Relaxed point defects in CuBHg2S4 (I-42m)

Each is one defect in a periodic cell, named by the atoms that it adds and removes. Nearby atoms may have rearranged, and its site needn't be the most stable one. Unless it was free, the lattice is the bulk crystal's, which may come from another functional.

Cu in place of one S atom (B6Cu7Hg12S23, charge +1), loosely relaxed in r2SCAN+rVV10:
48
Lattice="2.6369 -7.9107 -5.5181 -2.6369 7.9107 -5.5181 10.5475 0 0" pbc="T T T"
Cu 5.311 0.043 -10.938
S 3.618 -1.338 -9.971
S 9.03 -1.658 -9.861
S 6.872 1.471 -9.905
Hg 1.8 0.306 -9.041
Hg 5.277 -2.16 -8.372
Hg 0.159 2.396 -8.321
Hg 8.046 -0.015 -8.191
Hg 5.101 2.319 -8.247
Hg 10.754 -2.595 -8.104
S 1.324 -0.992 -6.604
S 4.031 0.93 -6.577
S 11.883 -6.456 -6.455
S 6.505 -6.368 -6.517
S 9.507 -4.17 -6.524
S 4.166 -4.125 -6.54
S 6.489 -1.224 -6.479
S 9.402 1.174 -6.46
S 6.285 4 -6.539
S 1.134 4.089 -6.543
S 4.103 6.431 -6.468
B 5.604 -4.952 -5.728
Cu 8.067 -2.637 -5.465
Cu 2.66 -2.549 -5.503
B 0.063 -0.013 -5.503
B 5.289 -0.006 -5.48
Cu 2.711 2.554 -5.53
Cu 7.853 2.639 -5.466
B -0.011 5.282 -5.531
Cu 7.747 7.603 -5.55
B 10.656 -5.29 -5.432
B 5.206 5.184 -5.442
Cu 3.579 -5.924 -5.314
S 1.204 1.177 -4.454
S -1.217 4.159 -4.49
S 6.545 -4.058 -4.401
S 11.836 -4.116 -4.403
S 4.131 -1.151 -4.394
S 9.552 -1.227 -4.423
S 6.495 1.082 -4.398
S 3.984 4.101 -4.387
Hg -0.12 2.59 -2.879
Hg 5.421 2.724 -2.813
Hg 5.201 -2.6 -2.676
Hg 7.968 -0.255 -2.74
Hg 2.652 0.083 -2.714
Hg 10.514 -2.894 -2.633
S 1.469 -1.479 -1.084

Cu in place of one S atom (B6Cu7Hg12S23, charge -1), loosely relaxed in r2SCAN+rVV10:
48
Lattice="2.6369 -7.9107 -5.5181 -2.6369 7.9107 -5.5181 10.5475 0 0" pbc="T T T"
S 3.642 -1.249 -10.059
S 8.993 -1.624 -9.859
S 6.811 1.582 -9.898
Hg 1.899 0.355 -9.168
Hg 5.147 -2.315 -8.304
Hg 4.804 2.428 -8.265
Hg 7.916 0.085 -8.229
Hg 0.27 2.246 -8.155
Hg 10.737 -2.548 -8.106
S 4.139 -3.991 -6.674
S 6.459 -6.312 -6.591
S 1.299 -0.997 -6.552
S 4.059 0.89 -6.56
S 6.254 4.03 -6.606
S 11.895 -6.426 -6.46
S 9.534 -4.145 -6.523
S 6.54 -1.173 -6.47
S 1.101 4.151 -6.523
S 9.335 1.119 -6.389
B 5.296 -5.131 -5.676
Cu 7.695 7.589 -5.583
Cu 7.977 -7.782 -5.486
Cu 8.018 -2.682 -5.464
Cu 2.668 -2.515 -5.509
B 0.033 -0.05 -5.468
B 5.377 0.015 -5.468
Cu 2.726 2.526 -5.535
Cu 7.83 2.718 -5.499
B 5.21 5.235 -5.5
B -0.03 5.374 -5.544
B 10.674 -5.261 -5.438
Cu 3.412 -5.887 -5.266
S 6.412 -4.077 -4.516
S -1.221 4.214 -4.497
S 3.984 4.166 -4.477
S 11.942 -4.187 -4.393
S 9.555 -1.28 -4.384
S 4.192 -1.145 -4.391
S 1.178 1.168 -4.441
S 6.505 1.162 -4.385
Hg -0.002 2.708 -2.872
Hg 7.999 -0.187 -2.791
Hg 5.254 2.738 -2.799
Hg 10.597 -2.984 -2.672
Hg 5.235 -2.662 -2.68
Hg 2.701 0.076 -2.732
S 1.426 -1.457 -1.12
S 6.753 -1.418 -1.001

Cu in place of one S atom (B6Cu7Hg12S23, charge -3), loosely relaxed in r2SCAN+rVV10:
48
Lattice="2.6369 -7.9107 -5.5181 -2.6369 7.9107 -5.5181 10.5475 0 0" pbc="T T T"
S 3.693 -1.082 -10.052
S 9.016 -1.8 -9.776
S 6.866 1.535 -9.765
Hg 2.061 0.487 -8.834
Hg 4.792 -2.53 -8.296
Hg 7.921 -0.175 -8.216
Hg 5.072 2.543 -8.221
Hg 0.298 2.412 -8.143
Hg 10.934 -2.839 -8
S 4.092 -4.281 -6.652
S 3.995 0.927 -6.726
S 6.599 -6.278 -6.584
S 6.378 -1.297 -6.57
S 1.323 -1.057 -6.575
S 6.356 4.101 -6.603
S 9.611 -4.29 -6.456
S 9.353 1.066 -6.53
S 1.126 4.352 -6.544
S 12.132 -6.386 -5.984
B 5.447 -5.084 -5.66
Cu 8.081 -2.735 -5.551
B 5.246 -0.059 -5.596
Cu 2.734 2.502 -5.572
Cu 7.852 2.646 -5.581
B 0.017 5.604 -5.584
Cu 8.062 -7.751 -5.465
Cu 2.711 -2.678 -5.53
B 0.066 -0.062 -5.524
B 5.201 5.203 -5.493
Cu 7.711 7.502 -5.368
B 10.789 -5.277 -5.205
Cu 3.658 -5.992 -5.149
S 6.42 1.025 -4.601
S -1.156 4.43 -4.628
S 6.515 -4.022 -4.495
S 9.464 -1.24 -4.509
S 4.055 -1.114 -4.456
S 1.082 1.273 -4.527
S 3.955 4.152 -4.525
S 11.884 -4.054 -4.171
Hg 9.37 2.168 -3.287
Hg 5.317 2.634 -2.965
Hg 5.215 -2.592 -2.8
Hg 2.628 0.39 -2.819
Hg 10.562 -2.567 -2.653
Hg 8.017 -0.008 -2.606
S 1.482 -1.189 -1.111
S 6.773 -1.424 -1.021

Cu in place of one Hg atom (B6Cu7Hg11S24, charge -1), loosely relaxed in r2SCAN+rVV10:
48
Lattice="2.6369 -7.9107 -5.5181 -2.6369 7.9107 -5.5181 10.5475 0 0" pbc="T T T"
Cu 0.026 0.072 -10.946
S 9.051 -1.475 -9.98
S 6.738 1.46 -9.987
S 1.403 1.612 -9.851
Hg 5.264 -2.627 -8.288
Hg 10.559 -2.621 -8.284
Hg 2.569 0.014 -8.334
Cu 0.034 2.632 -8.276
Hg 5.273 2.641 -8.263
Hg 7.967 0.097 -8.236
S 9.551 1.24 -6.71
S 1.015 4.03 -6.701
S 4.116 -4.1 -6.55
S 6.445 -1.148 -6.576
S 4.099 1.135 -6.583
S 6.457 4.131 -6.579
S 6.395 -6.425 -6.535
S 9.44 -4.117 -6.534
S 1.203 -1.188 -6.54
B 0.012 0.03 -5.582
Cu 7.974 2.587 -5.604
Cu 2.578 2.669 -5.602
B -0.015 5.235 -5.574
B 5.244 -5.273 -5.473
B 10.59 -5.281 -5.465
Cu 7.935 -2.63 -5.523
B 5.276 0.003 -5.529
B 5.276 5.264 -5.53
Cu 2.619 7.891 -5.527
Cu 2.604 -2.709 -5.431
S 6.443 -4.096 -4.47
S 4.125 -1.161 -4.464
S 9.411 -1.123 -4.503
S 1.178 1.168 -4.492
S 6.45 1.18 -4.502
S -1.171 4.098 -4.494
S 4.095 4.096 -4.501
S 1.14 6.398 -4.501
S 11.8 -4.271 -4.325
Hg 10.622 -2.662 -2.824
Hg 2.621 -0.01 -2.751
Hg 7.908 -0.007 -2.766
Hg 0.014 2.635 -2.758
Hg 5.193 -2.729 -2.721
Hg 5.28 2.648 -2.733
S 6.739 -1.504 -1.063
S 1.436 -1.461 -1.019
S 9.076 1.472 -1.038

Hg in place of one S atom (B6Cu6Hg13S23, charge +2), loosely relaxed in r2SCAN+rVV10:
48
Lattice="2.6369 -7.9107 -5.5181 -2.6369 7.9107 -5.5181 10.5475 0 0" pbc="T T T"
S 3.759 -1.377 -10.026
Hg 1.376 1.387 -10.027
S 6.828 1.449 -9.998
Hg 5.385 -2.446 -8.4
Hg 10.55 -2.598 -8.303
Hg 7.941 -0.027 -8.256
Hg 5.326 2.52 -8.311
Hg 2.671 -0.275 -8.092
Hg -0.256 2.676 -8.087
S 6.495 -6.341 -6.58
S 4.189 -4.058 -6.588
S 4.107 1.153 -6.585
S 1.132 4.146 -6.565
S 6.386 4.056 -6.566
S 9.447 -4.114 -6.536
S 1.093 -1.237 -6.471
S 6.435 -1.182 -6.541
S 9.324 1.092 -6.472
S 4.04 6.363 -6.546
B 5.646 -4.891 -5.834
Cu 2.597 2.614 -5.561
Cu 7.947 -7.853 -5.521
B 10.607 -5.288 -5.503
Cu 2.687 -2.639 -5.464
Cu 8.021 -2.563 -5.521
B 5.265 -0.002 -5.52
B 10.537 -0.012 -5.451
Cu 7.889 2.658 -5.487
B 5.187 5.174 -5.521
B -0.026 5.314 -5.522
S 6.54 -4.022 -4.475
S 4.078 -1.108 -4.463
S 6.47 1.096 -4.468
S 1.153 1.187 -4.487
S 4.051 4.012 -4.47
S -1.164 4.153 -4.48
S 6.321 6.326 -4.461
S 11.77 -4.124 -4.443
S 9.399 -1.151 -4.384
Hg 5.162 -2.615 -2.803
Hg 2.631 0.124 -2.762
Hg 0.019 2.681 -2.79
Hg 5.527 2.716 -2.835
Hg 10.509 -2.67 -2.708
Hg 7.854 -0.093 -2.674
S 1.483 -1.418 -1.066
S 9.132 1.496 -1.065
Cu 10.248 -0.292 -0.244

Hg in place of one S atom (B6Cu6Hg13S23, charge +1, atomic moments summing to 0.7 μB), relaxed in r2SCAN+rVV10:
48
Lattice="2.6369 -7.9107 -5.5181 -2.6369 7.9107 -5.5181 10.5475 0 0" pbc="T T T"
S 3.616 -1.239 -9.976
S 6.819 1.457 -9.989
Hg 5.27 -2.288 -8.449
Hg 10.577 -2.551 -8.257
Hg 5.231 2.515 -8.323
Hg 7.95 0.078 -8.215
Hg 2.293 0.139 -8.113
Hg 0.243 2.256 -8.077
S 4.222 -3.973 -6.716
S 4.116 1.128 -6.558
S 6.336 4.085 -6.593
S 9.5 -4.1 -6.485
S 6.472 -1.186 -6.543
S 1.101 4.183 -6.505
S 4.002 6.377 -6.541
S 1.127 -1.266 -6.385
S 9.328 1.096 -6.385
B 5.555 -4.984 -5.87
Cu 7.906 -7.849 -5.524
B 10.65 -5.293 -5.466
Cu 8.003 -2.597 -5.465
B 5.302 -0.015 -5.517
Cu 2.589 2.609 -5.51
Cu 7.84 2.703 -5.501
B 5.165 5.209 -5.515
B -0.056 5.377 -5.494
Cu 2.702 -2.72 -5.429
B 10.504 -0.077 -5.387
Hg 4.064 -6.48 -4.916
S 6.488 -4.068 -4.523
S 4.122 -1.143 -4.466
S 6.487 1.101 -4.456
S -1.204 4.184 -4.479
S 1.137 1.145 -4.436
S 4.023 4.086 -4.443
S 6.303 6.341 -4.428
S 11.909 -4.284 -4.35
S 9.423 -1.237 -4.302
Hg 5.544 2.818 -2.865
Hg 5.147 -2.715 -2.791
Hg 2.714 0.096 -2.775
Hg 0.026 2.717 -2.807
Hg 10.648 -2.874 -2.731
Hg 7.838 -0.139 -2.692
S 3.956 1.616 -1.193
S 1.45 -1.413 -1.097
S 9.124 1.491 -1.083
Cu 10.203 -0.32 -0.276

B in place of one S atom (B7Cu6Hg12S23, charge +1), relaxed in r2SCAN+rVV10:
48
Lattice="2.6369 -7.9107 -5.5181 -2.6369 7.9107 -5.5181 10.5475 0 0" pbc="T T T"
Cu 0.12 0.16 -10.888
S 9.029 -1.442 -9.985
S 3.765 -1.353 -9.944
S 6.756 1.511 -9.936
Hg 0.132 2.056 -8.597
Hg 2.282 0.165 -8.515
Hg 5.254 -2.564 -8.275
Hg 10.489 -2.571 -8.229
Hg 7.833 0.033 -8.204
Hg 5.172 2.603 -8.226
S 4.098 -4.106 -6.605
S 1.192 -1.134 -6.554
S 4.043 1.084 -6.578
S 9.417 1.201 -6.555
S 6.405 4.139 -6.585
S 11.747 -6.439 -6.497
S 9.448 -4.12 -6.485
S 6.456 -1.197 -6.496
S 0.974 4.11 -6.549
B 5.256 -5.319 -5.604
Cu 2.606 -2.641 -5.514
B 0.013 0.008 -5.517
B 5.265 0.004 -5.506
Cu 2.589 2.683 -5.532
Cu 7.928 2.706 -5.531
B 5.257 5.305 -5.535
B -0.017 5.354 -5.464
B 10.608 -5.27 -5.431
Cu 7.939 -2.672 -5.431
B 4.181 -6.387 -4.834
S 6.375 -4.156 -4.486
S 4.137 -1.18 -4.452
S 1.151 1.18 -4.459
S 6.466 1.186 -4.495
S 4.08 4.151 -4.489
S 9.442 -1.17 -4.44
S -1.2 4.196 -4.418
S 11.829 -4.165 -4.348
Hg 7.872 -0.073 -2.769
Hg 2.718 0.076 -2.803
Hg -0.04 2.665 -2.783
Hg 5.329 2.707 -2.796
Hg 5.128 -2.795 -2.706
Hg 10.621 -2.638 -2.686
S 6.712 -1.495 -1.08
S 3.872 1.501 -1.092
S 1.477 -1.338 -0.963
Cu 5.324 0 -0.028

B in place of one S atom (B7Cu6Hg12S23, charge -1), loosely relaxed in r2SCAN+rVV10:
48
Lattice="2.6369 -7.9107 -5.5181 -2.6369 7.9107 -5.5181 10.5475 0 0" pbc="T T T"
Cu 0.178 0.157 -10.873
S 3.78 -1.455 -9.978
S 9.005 -1.44 -9.981
Hg -0.079 1.675 -8.752
Hg 2.783 0.645 -8.477
Hg 7.725 0.003 -8.253
Hg 5.275 2.74 -8.252
Hg 5.112 -2.625 -8.243
Hg 10.649 -2.395 -8.225
S 11.65 -6.428 -6.551
S 4.068 -4.143 -6.564
S 9.425 -4.039 -6.567
S 1.268 -1.015 -6.559
S 9.367 1.169 -6.554
S 0.844 4.019 -6.635
S 6.425 -1.193 -6.51
S 6.441 4.171 -6.543
S 4.174 1.188 -6.447
B 5.227 -5.362 -5.567
B 10.538 -5.217 -5.51
Cu 2.602 -2.598 -5.505
Cu 7.926 -2.634 -5.47
B 0.009 -0.013 -5.517
Cu 2.504 2.732 -5.528
Cu 7.921 2.685 -5.495
B -0.005 5.311 -5.489
B 5.226 5.301 -5.512
B 5.304 0.006 -5.448
B 4.313 -6.485 -4.65
S 9.327 -6.39 -4.494
S 6.392 -4.119 -4.511
S 4.052 4.15 -4.476
S 11.77 -4.176 -4.417
S 4.179 -1.206 -4.413
S 9.445 -1.18 -4.431
S 1.134 1.176 -4.44
S 6.501 1.156 -4.421
S -1.212 4.192 -4.41
Hg 2.714 0.02 -2.807
Hg -0.073 2.619 -2.754
Hg 5.33 2.763 -2.799
Hg 5.122 -2.963 -2.666
Hg 10.713 -2.678 -2.719
Hg 7.904 -0.113 -2.734
S 6.677 -1.536 -1.085
S 3.836 1.518 -1.124
S 1.462 -1.342 -0.958
Cu 5.244 -0.008 -0.059

B in place of one S atom (B7Cu6Hg12S23, charge -3), loosely relaxed in r2SCAN+rVV10:
48
Lattice="2.6369 -7.9107 -5.5181 -2.6369 7.9107 -5.5181 10.5475 0 0" pbc="T T T"
Cu 0.117 0.142 -10.773
S 9.031 -1.467 -9.987
Hg 0.283 2.385 -8.66
Hg 2.56 0.468 -8.582
Hg 7.998 0.196 -8.268
Hg 5.181 -2.575 -8.232
Hg 10.649 -2.409 -8.235
Hg 5.124 2.588 -8.222
S 9.355 -4.076 -6.679
S 4.111 -4.113 -6.576
S 6.481 -1.113 -6.583
S 1.014 3.988 -6.555
S 6.409 4.093 -6.558
S 11.644 -6.431 -6.517
S 1.242 -1.037 -6.541
S 4.106 1.061 -6.476
S 9.448 1.221 -6.512
S -1.173 6.407 -6.479
B 10.456 -5.203 -5.566
Cu 2.636 -2.609 -5.554
Cu 7.908 -2.635 -5.564
B 5.175 -5.361 -5.497
B 5.32 -0.016 -5.463
B 10.528 -0.023 -5.481
Cu 2.597 2.599 -5.508
Cu 7.944 2.667 -5.498
B 0.054 5.232 -5.48
B 5.251 5.257 -5.515
B 4.158 -6.433 -4.685
S 11.622 -4.085 -4.564
S 9.316 -6.402 -4.495
S 6.445 -4.112 -4.522
S 4.065 4.133 -4.482
S 1.196 6.387 -4.498
S 4.196 -1.23 -4.411
S 9.418 -1.213 -4.436
S 1.148 1.116 -4.378
S 6.472 1.148 -4.44
S -1.174 4.135 -4.387
Hg 7.98 -0.005 -2.753
Hg 5.201 2.625 -2.803
Hg 5.241 -2.892 -2.656
Hg 10.712 -2.747 -2.699
Hg 2.666 -0.127 -2.717
Hg -0.038 2.597 -2.696
S 6.747 -1.515 -1.082
S 3.784 1.481 -1.093
Cu 5.25 -0.014 -0.056

B in place of one S atom (B7Cu6Hg12S23, charge -2, atomic moments summing to 0.6 μB), relaxed in r2SCAN+rVV10:
48
Lattice="2.6369 -7.9107 -5.5181 -2.6369 7.9107 -5.5181 10.5475 0 0" pbc="T T T"
Cu 0.175 0.139 -10.822
S 8.999 -1.443 -9.979
Hg 0.036 1.808 -8.679
Hg 2.813 0.672 -8.514
Hg 5.086 -2.614 -8.259
Hg 10.679 -2.355 -8.252
Hg 7.767 0.039 -8.255
Hg 5.255 2.735 -8.247
S 4.062 -4.116 -6.558
S 9.432 -4.04 -6.62
S 1.255 -0.99 -6.558
S 0.882 3.975 -6.642
S 11.659 -6.441 -6.531
S 6.419 -1.18 -6.531
S 9.351 1.172 -6.535
S 6.434 4.171 -6.548
S -1.191 6.493 -6.495
S 4.175 1.171 -6.431
B 5.196 -5.335 -5.529
B 10.52 -5.212 -5.534
Cu 2.588 -2.577 -5.517
Cu 7.943 -2.629 -5.507
B 10.533 -0.01 -5.502
Cu 2.531 2.706 -5.53
Cu 7.894 2.676 -5.495
B 0.006 5.26 -5.517
B 5.222 5.291 -5.511
B 5.31 -0.004 -5.438
B 4.274 -6.454 -4.643
S 9.317 -6.387 -4.503
S 11.738 -4.168 -4.468
S 6.422 -4.086 -4.522
S 4.053 4.151 -4.469
S 1.136 6.415 -4.507
S 4.166 -1.2 -4.4
S 9.439 -1.193 -4.425
S 6.494 1.139 -4.401
S 1.132 1.167 -4.423
S -1.213 4.161 -4.419
Hg 2.686 -0.009 -2.757
Hg 5.295 2.731 -2.79
Hg 5.139 -2.96 -2.675
Hg 10.766 -2.712 -2.734
Hg 7.935 -0.107 -2.721
Hg -0.076 2.618 -2.732
S 6.676 -1.534 -1.082
S 3.81 1.537 -1.112
Cu 5.223 -0.003 -0.056

B in place of one Cu atom (B7Cu5Hg12S24, charge +2), loosely relaxed in r2SCAN+rVV10:
48
Lattice="2.6369 -7.9107 -5.5181 -2.6369 7.9107 -5.5181 10.5475 0 0" pbc="T T T"
Cu 5.315 -0.012 -11.008
S 6.569 1.58 -9.87
Hg 2.653 0.081 -8.464
Hg 0.131 2.46 -8.357
Hg 5.285 -2.5 -8.226
Hg 5.027 2.893 -8.171
Hg 11.025 -2.92 -8.118
Hg 7.765 0.307 -8.142
S 4.12 1.086 -6.66
S 6.481 -6.401 -6.556
S 9.412 -4.108 -6.564
S 1.225 -1.105 -6.638
S 1.244 4.028 -6.566
S 4.1 -4.08 -6.546
S 6.509 -1.154 -6.524
S 9.46 1.172 -6.544
S 6.443 4.104 -6.54
S -1.165 6.358 -6.427
B 10.566 -0.07 -5.55
B 5.286 -0.009 -5.567
B 0.064 5.213 -5.559
B 5.307 -5.264 -5.51
Cu 2.581 -2.626 -5.547
Cu 7.971 -2.643 -5.488
Cu 2.705 2.53 -5.548
Cu 7.911 2.592 -5.53
B 5.255 5.157 -5.462
B 10.412 -5.29 -5.417
S 4.113 -6.46 -4.652
S 11.698 -4.191 -4.463
S 6.393 -4.01 -4.499
S 9.48 -1.227 -4.462
S 4.035 -1.058 -4.519
S 1.273 1.021 -4.51
S 6.302 1.264 -4.515
S -1.079 3.98 -4.496
S 4.034 4.104 -4.467
S 1.224 6.38 -4.525
S 6.365 6.472 -4.523
Hg 8.147 0.41 -3.197
Hg 4.838 -2.681 -2.921
Hg 0.497 2.641 -2.88
Hg 10.729 -2.705 -2.694
Hg 5.185 2.763 -2.716
Hg 2.586 -0.074 -2.561
S 6.975 -1.364 -1.066
S 8.902 1.269 -0.884
B 8.305 -0.377 -0.292

B in place of one Cu atom (B7Cu5Hg12S24, charge +1, atomic moments summing to 0.7 μB), relaxed in r2SCAN+rVV10:
48
Lattice="2.6369 -7.9107 -5.5181 -2.6369 7.9107 -5.5181 10.5475 0 0" pbc="T T T"
Cu 5.363 -0.015 -10.998
S 8.943 -1.529 -9.939
S 6.519 1.592 -9.803
Hg 2.6 0.044 -8.466
Hg 0.079 2.578 -8.398
Hg 5.241 -2.585 -8.269
Hg 11.02 -3.031 -8.156
Hg 4.997 2.945 -8.155
Hg 7.738 0.31 -8.093
S 1.212 -1.173 -6.682
S 4.132 1.05 -6.709
S 6.485 -6.411 -6.551
S 9.431 -4.174 -6.56
S 4.079 -4.128 -6.577
S 6.474 -1.211 -6.564
S 9.51 1.163 -6.598
S 1.272 4.068 -6.607
S 6.451 4.088 -6.511
S -1.131 6.426 -6.478
S 11.598 -6.686 -6.056
B 5.635 7.498 -5.684
Cu 2.553 -2.681 -5.553
B 0.057 -0.099 -5.588
B 5.267 -0.051 -5.59
Cu 2.727 2.514 -5.619
B 0.081 5.266 -5.614
B 5.32 -5.258 -5.516
Cu 8.024 -2.641 -5.545
Cu 7.904 2.536 -5.496
B 5.224 5.121 -5.439
B 10.422 -5.317 -5.32
S 4.13 -6.419 -4.615
S 3.997 -1.09 -4.566
S 1.302 1.045 -4.599
S -1.029 4.025 -4.589
S 6.415 -3.985 -4.534
S 9.42 -1.151 -4.496
S 6.321 1.119 -4.494
S 4.028 4.027 -4.468
S 1.234 6.405 -4.547
S 11.615 -4.106 -4.377
Hg 8.542 0.945 -3.224
Hg 4.875 -2.639 -2.944
Hg 0.289 2.47 -2.775
Hg 5.259 2.639 -2.757
Hg 10.541 -2.492 -2.67
Hg 2.576 0 -2.646
S 7.009 -1.379 -1.059

Hg in place of one Cu atom (B16Cu15Hg33S64, charge +1), relaxed in r2SCAN+rVV10:
128
Lattice="10.5475 10.5475 0 -10.5475 10.5475 0 0 10.5475 11.0361" pbc="T T T"
Hg -0.001 0.13 0.003
B 2.682 2.733 0.01
Cu -5.276 5.376 0.038
B 7.866 7.916 0.013
B -2.633 7.966 0.008
B 2.632 7.963 0
Cu -5.238 10.623 0.004
B -2.631 13.231 0.002
B 2.633 13.232 -0.001
Cu -0.003 15.851 0.017
S -1.445 3.834 1.01
S -6.69 9.086 1.014
S -1.439 9.101 1.042
S 3.831 9.09 1.039
S 6.766 12.064 1.032
S -6.671 14.412 1.029
S -1.443 14.362 1.048
S 3.828 14.368 1.044
S 1.553 17.294 1.042
S -3.734 6.778 1.079
S 1.526 6.779 1.063
S 1.523 12.042 1.053
S -3.737 12.05 1.069
S -3.792 17.283 1.06
S -8.868 12.164 1.233
S -1.553 19.518 1.179
Hg -0.017 7.815 2.744
Hg -5.275 13.092 2.747
Hg -0.016 13.052 2.742
Hg -2.615 10.445 2.783
Hg 2.642 10.448 2.763
Hg 7.845 10.574 2.786
Hg 5.234 13.092 2.759
Hg 10.45 13.166 2.778
Hg -7.877 15.744 2.769
Hg -2.632 15.709 2.779
Hg 2.648 15.672 2.803
Hg 7.931 15.718 2.783
Hg 0.095 18.252 2.785
Hg 5.284 18.346 2.766
Hg -5.287 18.367 2.758
Hg 2.75 20.834 2.854
S 1.104 9.421 4.45
S -9.414 14.692 4.45
S -1.183 6.452 4.48
S -4.157 9.417 4.468
S -6.465 11.735 4.478
S -1.203 11.739 4.494
S 4.078 11.715 4.483
S -4.17 14.688 4.466
S 1.087 14.67 4.47
S 6.386 14.681 4.458
S -6.474 17.019 4.492
S -1.205 16.999 4.489
S 4.07 17.006 4.486
S 1.094 19.943 4.473
S -4.152 19.952 4.46
S -1.198 22.284 4.492
B 0.021 5.323 5.51
Cu -2.633 7.965 5.517
Cu 2.632 8.002 5.524
B -5.269 10.611 5.519
B -0.001 10.603 5.51
B 5.277 10.582 5.517
Cu -7.913 13.237 5.512
Cu 2.637 13.238 5.509
Cu -2.65 13.269 5.534
Cu 7.903 13.262 5.541
B -5.28 15.876 5.518
B -0.014 15.866 5.528
B 5.273 15.869 5.513
Cu -2.635 18.515 5.519
Cu 2.642 18.518 5.549
B -0.004 21.145 5.526
S 1.199 11.731 6.549
S -9.334 17.009 6.546
S -1.091 9.396 6.568
S -4.081 11.744 6.562
S -6.387 14.679 6.57
S -1.131 14.691 6.59
S 4.161 14.676 6.57
S -4.08 17.009 6.55
S 1.188 17.002 6.558
S 6.473 17.001 6.552
S -6.385 19.953 6.579
S -1.113 19.956 6.578
S 4.171 19.967 6.578
S -4.072 22.267 6.55
S 1.202 22.275 6.55
S -1.08 25.221 6.57
Hg 2.633 15.729 8.25
Hg 7.793 20.837 8.179
Hg -2.653 26.218 8.232
Hg 0.09 13.152 8.263
Hg -2.675 15.733 8.274
Hg 5.254 18.329 8.277
Hg -5.255 18.36 8.288
Hg 0.014 18.362 8.293
Hg -2.645 20.986 8.267
Hg 2.618 20.972 8.26
Hg -7.853 21.098 8.252
Hg -5.239 23.635 8.274
Hg 0.028 23.609 8.299
Hg 5.278 23.648 8.299
Hg 2.628 26.253 8.258
Hg -0.107 28.783 8.251
S -1.686 12.163 9.805
S -9.004 19.513 9.861
S -3.881 14.416 10.018
S 1.451 14.38 10.02
S -6.762 17.285 9.978
S -1.531 17.329 9.976
S 3.736 17.319 9.972
S -3.832 19.641 10.004
S 1.434 19.648 10.005
S 6.695 19.625 10.016
S -6.774 22.615 9.999
S -1.528 22.593 9.975
S 3.736 22.597 9.966
S -3.826 24.909 9.991
S 1.44 24.917 10
S -1.553 27.832 10.005
B -2.683 13.28 11.029
Cu 0.016 15.927 11.016
Cu 5.287 15.883 11.004
B -7.866 18.469 11.027
Cu 5.231 21.144 11.006
Cu -0.023 21.157 11.032
